Relaxed crystal structures

Zr2Ni2In (P42/mnm), relaxed in r2SCAN:
{"group": "P4_2/mnm", "cell": {"a": 7.169, "c": 6.656}, "sites": [["Zr", "4f", 0.1607, 0.1607, 0], ["Zr", "4g", 0.3251, 0.6749, 0], ["Ni", "8j", 0.375, 0.375, 0.2301], ["In", "4d", 0, 0.5, 0.25]]}

Zr2Rh2In (P4/mbm), relaxed in PBE:
{"group": "P4/mbm", "cell": {"a": 7.561, "c": 3.318}, "sites": [["Zr", "4g", 0.1671, 0.6671, 0], ["Rh", "4h", 0.3683, 0.8683, 0.5], ["In", "2b", 0, 0, 0.5]]}

Pt2InAl2 (P-3m1), relaxed in r2SCAN:
{"group": "P-3m1", "cell": {"a": 4.387, "c": 5.263}, "sites": [["In", "1a", 0, 0, 0], ["Pt", "2d", "1/3", "2/3", 0.1842], ["Al", "2d", "1/3", "2/3", 0.6513]]}

Ti2Pt2In (P42/mnm), relaxed in r2SCAN:
{"group": "P4_2/mnm", "cell": {"a": 7.279, "c": 6.455}, "sites": [["Ti", "4f", 0.147, 0.147, 0], ["Ti", "4g", 0.3168, 0.6832, 0], ["Pt", "8j", 0.3674, 0.3674, 0.2186], ["In", "4d", 0, 0.5, 0.25]]}

Lu2Pt2In (P4/mbm), relaxed in r2SCAN:
{"group": "P4/mbm", "cell": {"a": 7.649, "c": 3.559}, "sites": [["Lu", "4g", 0.1676, 0.6676, 0], ["Pt", "4h", 0.3683, 0.8683, 0.5], ["In", "2b", 0, 0, 0.5]]}

Sc2Pt2In (P4/mbm), relaxed in PBE:
{"group": "P4/mbm", "cell": {"a": 7.612, "c": 3.349}, "sites": [["Sc", "4g", 0.1649, 0.6649, 0], ["Pt", "4h", 0.3676, 0.8676, 0.5], ["In", "2b", 0, 0, 0.5]]}
